Relaxed structures: Fm-3m TiN(100) on R-3m Sr2NI(10-14)

12 cells of TiN(100) on 3 of Sr2NI(10-14), with [011] along [20-2-1]; the film is strained by +0.3% and +0.1% in the plane and +0.1% along its normal. The learned potential PET-MAD placed the film on the substrate, for up to three pairs of terminations. DFT then relaxed up to 6 Å on each side of the interface, with the rest of the substrate held and the rest of the film rigid, and the same atoms of each slab alone.

The interface (21 I, 93 N, 42 Sr and 72 Ti atoms), relaxed in r2SCAN+rVV10:
228
Lattice="0 8.9908 0 -12.0082 0 0 0 0 44.8" pbc="T T F"
I -8.008 2.681 6.551
I -4.006 2.681 6.551
I -0.003 2.681 6.551
Sr -10.005 5.628 6.724
Sr -6.002 5.628 6.724
Sr -2 5.628 6.724
N -8.008 7.154 7.189
N -4.005 7.154 7.189
N -0.003 7.154 7.189
Sr -10.01 8.935 7.251
Sr -6.007 8.935 7.251
Sr -2.004 8.935 7.251
Sr -8.009 7.328 9.656
Sr -4.007 7.328 9.656
Sr -0.004 7.328 9.656
I -10.007 4.502 9.843
I -6.004 4.502 9.843
I -2.002 4.502 9.843
N -10.009 0.099 9.888
N -6.007 0.099 9.888
N -2.004 0.099 9.888
Sr -12.007 1.787 10.139
Sr -8.004 1.787 10.139
Sr -4.001 1.787 10.139
Sr -10.007 0.141 12.524
Sr -6.004 0.141 12.524
Sr -2.001 0.141 12.524
N -8.005 1.863 12.84
N -4.003 1.863 12.84
N 0 1.863 12.84
I -8.005 6.358 12.84
I -4.003 6.358 12.84
I 0 6.358 12.84
Sr -10.007 3.584 13.155
Sr -6.004 3.584 13.155
Sr -2.001 3.584 13.155
Sr -8.005 1.923 15.498
Sr -4.003 1.923 15.498
Sr 0 1.923 15.498
N -10.007 3.645 15.813
N -6.004 3.645 15.813
N -2.001 3.645 15.813
I -10.007 8.14 15.813
I -6.004 8.14 15.813
I -2.001 8.14 15.813
Sr -8.005 5.366 16.128
Sr -4.003 5.366 16.128
Sr 0 5.366 16.128
Sr -10.007 3.705 18.471
Sr -6.004 3.705 18.471
Sr -2.001 3.705 18.471
I -8.005 0.931 18.786
I -4.003 0.931 18.786
I 0 0.931 18.786
N -8.005 5.427 18.786
N -4.003 5.427 18.786
N 0 5.427 18.786
Sr -10.007 7.148 19.102
Sr -6.004 7.148 19.102
Sr -2.001 7.148 19.102
Sr -8.015 5.491 21.445
Sr -3.996 5.491 21.446
Sr -0.001 5.513 21.449
I -6.006 2.668 21.726
N -9.94 7.223 21.726
N -2.073 7.224 21.728
I -9.992 2.687 21.787
I -2.021 2.687 21.789
N -6.007 7.284 21.777
Sr -8.018 8.864 22.039
Sr -3.998 8.864 22.041
Sr -0.003 8.895 22.024
N -0.003 0.053 24.473
I -8.008 4.612 24.642
I -4.012 4.612 24.642
I -0.003 4.628 24.609
Sr -6.011 7.236 24.612
Sr -10.057 7.331 24.68
Sr -1.958 7.331 24.68
Sr -6.013 1.836 24.91
Sr -10.1 1.694 25.03
Sr -1.917 1.693 25.033
N -7.876 0.024 25.103
N -4.149 0.024 25.103
Ti -7.676 8.929 27.006
Ti -4.355 8.93 27.005
N -6.018 7.412 27.337
N -6.018 1.451 27.407
N -9.078 1.455 27.523
N -2.958 1.456 27.524
N -0.015 1.478 27.543
N -9.076 7.419 27.487
N -2.96 7.418 27.49
N -6.018 4.421 27.606
N -0.015 7.402 27.584
N -9.057 4.428 27.665
N -2.98 4.428 27.667
N -0.015 4.436 27.736
Ti -7.534 5.906 27.711
Ti -4.503 5.907 27.712
Ti -7.545 2.963 27.762
Ti -4.492 2.963 27.763
Ti -10.545 5.906 27.832
Ti -1.493 5.906 27.833
Ti -10.586 8.914 27.787
Ti -1.452 8.914 27.79
Ti -10.55 2.988 27.871
Ti -1.488 2.988 27.872
Ti -8.981 1.393 29.729
Ti -6.019 1.368 29.661
Ti -3.056 1.393 29.73
N -7.505 2.918 29.721
N -4.532 2.918 29.722
Ti -6.019 4.447 29.738
N -7.503 5.954 29.702
N -4.535 5.954 29.703
Ti -8.968 7.465 29.725
Ti -6.019 7.493 29.653
Ti -3.07 7.465 29.727
N -10.512 8.921 29.744
N -7.514 8.925 29.682
N -4.522 8.925 29.683
N -1.526 8.921 29.745
Ti -0.014 1.436 29.795
N -10.508 2.929 29.795
N -1.529 2.929 29.796
Ti -9.007 4.442 29.797
Ti -3.031 4.442 29.798
N -10.503 5.946 29.777
N -1.534 5.946 29.778
Ti -0.014 7.42 29.796
Ti -0.014 4.443 29.856
N -6.019 1.423 31.835
Ti -10.513 2.927 31.848
Ti -7.508 2.922 31.806
Ti -4.529 2.922 31.807
Ti -1.523 2.927 31.849
Ti -10.514 5.94 31.84
Ti -7.51 5.938 31.798
Ti -4.527 5.938 31.798
Ti -1.523 5.939 31.841
N -6.019 7.439 31.826
Ti -10.517 8.93 31.818
Ti -7.507 8.93 31.845
Ti -4.53 8.931 31.845
Ti -1.519 8.93 31.818
N -9.01 1.429 31.859
N -3.027 1.429 31.86
N -0.014 1.437 31.89
N -9.017 4.432 31.887
N -6.019 4.432 31.857
N -3.02 4.433 31.887
N -0.014 4.434 31.918
N -9.008 7.435 31.853
N -3.029 7.435 31.854
N -0.014 7.431 31.889
N -10.52 2.934 33.947
N -7.518 2.934 33.947
N -4.516 2.934 33.947
N -1.514 2.934 33.947
N -10.52 5.931 33.947
N -7.518 5.931 33.947
N -4.516 5.931 33.947
N -1.514 5.931 33.947
N -10.52 8.928 33.947
N -7.518 8.928 33.947
N -4.516 8.928 33.947
N -1.514 8.928 33.947
Ti -9.021 1.436 33.976
Ti -6.019 1.436 33.976
Ti -3.017 1.436 33.976
Ti -0.015 1.436 33.976
Ti -9.021 4.433 33.976
Ti -6.019 4.433 33.976
Ti -3.017 4.433 33.976
Ti -0.015 4.433 33.976
Ti -9.021 7.43 33.976
Ti -6.019 7.43 33.976
Ti -3.017 7.43 33.976
Ti -0.015 7.43 33.976
N -9.018 1.435 36.075
N -6.016 1.435 36.075
N -3.014 1.435 36.075
N -0.012 1.435 36.075
Ti -10.521 2.933 36.055
Ti -7.519 2.933 36.055
Ti -4.517 2.933 36.055
Ti -1.515 2.933 36.055
N -9.018 4.432 36.075
N -6.016 4.432 36.075
N -3.014 4.432 36.075
N -0.012 4.432 36.075
Ti -10.521 5.93 36.055
Ti -7.519 5.93 36.055
Ti -4.517 5.93 36.055
Ti -1.515 5.93 36.055
N -9.018 7.429 36.075
N -6.016 7.429 36.075
N -3.014 7.429 36.075
N -0.012 7.429 36.075
Ti -10.521 8.927 36.055
Ti -7.519 8.927 36.055
Ti -4.517 8.927 36.055
Ti -1.515 8.927 36.055
Ti -9.018 1.434 38.054
Ti -6.016 1.434 38.054
Ti -3.014 1.434 38.054
Ti -0.012 1.434 38.054
Ti -9.018 4.431 38.054
Ti -6.016 4.431 38.054
Ti -3.014 4.431 38.054
Ti -0.012 4.431 38.054
Ti -9.018 7.428 38.054
Ti -6.016 7.428 38.054
Ti -3.014 7.428 38.054
Ti -0.012 7.428 38.054
N -10.518 2.935 38.234
N -7.516 2.935 38.234
N -4.514 2.935 38.234
N -1.512 2.935 38.234
N -10.518 5.932 38.234
N -7.516 5.932 38.234
N -4.514 5.932 38.234
N -1.512 5.932 38.234
N -10.518 8.929 38.234
N -7.516 8.929 38.234
N -4.514 8.929 38.234
N -1.512 8.929 38.234

The strained slab of Fm-3m TiN(100) alone (72 N and 72 Ti atoms), relaxed in r2SCAN+rVV10:
144
Lattice="0 8.9908 0 -12.0082 0 0 0 0 24" pbc="T T F"
N -9.021 1.433 6.681
N -6.019 1.433 6.681
N -3.017 1.433 6.681
N -0.015 1.433 6.681
N -9.021 4.429 6.681
N -6.019 4.429 6.681
N -3.017 4.429 6.681
N -0.015 4.429 6.681
N -9.021 7.426 6.681
N -6.019 7.426 6.681
N -3.017 7.426 6.681
N -0.015 7.426 6.681
Ti -10.523 2.931 6.851
Ti -7.52 2.931 6.851
Ti -4.519 2.931 6.851
Ti -1.516 2.931 6.851
Ti -10.523 5.928 6.851
Ti -7.521 5.928 6.851
Ti -4.518 5.928 6.851
Ti -1.516 5.928 6.851
Ti -10.522 8.925 6.851
Ti -7.521 8.925 6.851
Ti -4.518 8.925 6.851
Ti -1.516 8.925 6.851
N -10.522 2.931 8.825
N -7.52 2.931 8.824
N -4.518 2.931 8.825
N -1.516 2.931 8.825
N -10.522 5.928 8.825
N -7.52 5.928 8.825
N -4.518 5.928 8.825
N -1.516 5.928 8.825
N -10.522 8.925 8.825
N -7.52 8.925 8.824
N -4.518 8.925 8.825
N -1.516 8.925 8.824
Ti -9.021 1.433 8.86
Ti -6.019 1.433 8.86
Ti -3.018 1.433 8.86
Ti -0.015 1.433 8.86
Ti -9.021 4.43 8.86
Ti -6.019 4.43 8.86
Ti -3.018 4.43 8.86
Ti -0.015 4.43 8.86
Ti -9.021 7.427 8.86
Ti -6.019 7.427 8.86
Ti -3.017 7.427 8.86
Ti -0.015 7.427 8.86
Ti -10.522 2.931 10.914
Ti -7.52 2.931 10.913
Ti -4.518 2.931 10.913
Ti -1.516 2.931 10.914
Ti -10.522 5.928 10.914
Ti -7.52 5.928 10.914
Ti -4.518 5.928 10.914
Ti -1.516 5.928 10.914
Ti -10.522 8.925 10.914
Ti -7.52 8.925 10.913
Ti -4.518 8.925 10.914
Ti -1.516 8.925 10.913
N -9.021 1.433 10.971
N -6.019 1.432 10.971
N -3.017 1.433 10.971
N -0.015 1.432 10.971
N -9.021 4.429 10.971
N -6.019 4.43 10.971
N -3.017 4.429 10.971
N -0.015 4.43 10.971
N -9.021 7.426 10.971
N -6.019 7.426 10.971
N -3.017 7.426 10.971
N -0.015 7.427 10.971
N -10.521 2.931 13.044
N -7.519 2.931 13.044
N -4.517 2.931 13.044
N -1.515 2.931 13.044
N -10.521 5.928 13.044
N -7.519 5.928 13.044
N -4.517 5.928 13.044
N -1.515 5.928 13.044
N -10.521 8.925 13.044
N -7.519 8.925 13.044
N -4.517 8.925 13.044
N -1.515 8.925 13.044
Ti -9.022 1.434 13.073
Ti -6.02 1.434 13.073
Ti -3.018 1.434 13.073
Ti -0.016 1.434 13.073
Ti -9.022 4.431 13.073
Ti -6.02 4.431 13.073
Ti -3.018 4.431 13.073
Ti -0.016 4.431 13.073
Ti -9.022 7.427 13.073
Ti -6.02 7.427 13.073
Ti -3.018 7.427 13.073
Ti -0.016 7.427 13.073
N -9.02 1.432 15.172
N -6.018 1.432 15.172
N -3.015 1.432 15.172
N -0.013 1.432 15.172
Ti -10.523 2.93 15.152
Ti -7.521 2.93 15.152
Ti -4.519 2.93 15.152
Ti -1.516 2.93 15.152
N -9.02 4.429 15.172
N -6.018 4.429 15.172
N -3.015 4.429 15.172
N -0.013 4.429 15.172
Ti -10.523 5.927 15.152
Ti -7.521 5.927 15.152
Ti -4.519 5.927 15.152
Ti -1.516 5.927 15.152
N -9.02 7.426 15.172
N -6.018 7.426 15.172
N -3.015 7.426 15.172
N -0.013 7.426 15.172
Ti -10.523 8.924 15.152
Ti -7.521 8.924 15.152
Ti -4.519 8.924 15.152
Ti -1.516 8.924 15.152
Ti -9.019 1.431 17.151
Ti -6.017 1.431 17.151
Ti -3.015 1.431 17.151
Ti -0.013 1.431 17.151
Ti -9.019 4.428 17.151
Ti -6.017 4.428 17.151
Ti -3.015 4.428 17.151
Ti -0.013 4.428 17.151
Ti -9.019 7.425 17.151
Ti -6.017 7.425 17.151
Ti -3.015 7.425 17.151
Ti -0.013 7.425 17.151
N -10.519 2.932 17.331
N -7.517 2.932 17.331
N -4.515 2.932 17.331
N -1.513 2.932 17.331
N -10.519 5.929 17.331
N -7.517 5.929 17.331
N -4.515 5.929 17.331
N -1.513 5.929 17.331
N -10.519 8.926 17.331
N -7.517 8.926 17.331
N -4.515 8.926 17.331
N -1.513 8.926 17.331
